Relaxed point defects in TiZr2N4 (Fd-3m)

Each is one defect in a periodic cell, named by the atoms that it adds and removes. Nearby atoms may have rearranged, and its site needn't be the most stable one. Unless it was free, the lattice is the bulk crystal's, which may come from another functional.

One interstitial H atom (HN32Ti8Zr16), relaxed in r2SCAN with the lattice free:
57
Lattice="-8.9649 -0.0115 0.008 0.0115 8.9321 -0.0027 0.008 0.0027 -8.9581" pbc="T T T"
Zr -2.16 2.171 -8.952
N -2.276 0.004 -8.92
N -6.747 4.495 -8.945
N -8.93 6.692 -8.932
Ti -7.723 1.164 -7.955
Ti -3.365 5.578 -7.867
N -4.505 0.025 -6.769
Zr -4.451 2.305 -6.77
N -8.937 4.542 -6.759
N -6.77 6.697 -6.762
N -0.005 0.085 -6.738
N -2.231 2.172 -6.743
N -6.667 2.279 -6.737
Zr -6.736 4.488 -6.723
N -4.508 4.457 -6.704
N -2.213 6.709 -6.701
Zr 0.003 6.726 -6.746
Zr -2.427 8.833 -6.676
H -0.429 1.008 -6.54
Ti -1.127 3.373 -5.608
Ti -5.62 7.8 -5.599
Zr -6.73 2.176 -4.553
N -6.783 0.003 -4.467
N -8.953 2.184 -4.491
N -4.517 2.251 -4.539
N -6.71 4.427 -4.522
Zr -4.526 4.449 -4.465
N -2.281 4.465 -4.455
Zr -2.227 6.611 -4.474
N -4.45 6.663 -4.468
N -0.029 6.732 -4.531
N -2.227 8.885 -4.515
Zr -0.066 8.891 -4.369
Ti -3.366 1.13 -3.378
Ti -7.838 5.576 -3.368
N -8.941 0.023 -2.257
Zr -6.719 -0.001 -2.276
N -6.743 2.207 -2.305
Zr -8.927 2.292 -2.277
N -4.467 4.487 -2.275
Zr -4.468 6.71 -2.265
N -2.267 6.662 -2.28
N -2.2 2.246 -2.219
Zr -2.287 4.425 -2.208
N -0.037 4.462 -2.234
N -6.692 6.719 -2.23
N -4.5 8.911 -2.244
Ti -5.607 3.35 -1.139
Ti -1.131 7.811 -1.126
Zr -4.486 0.033 -0.062
N -8.957 2.264 -0.052
N -6.665 8.905 -0.075
N -4.434 2.216 0
N -2.214 4.422 -0.03
Zr -0.012 4.506 -0.019
Zr -6.697 6.683 -0.03
N -4.508 6.726 -0.048
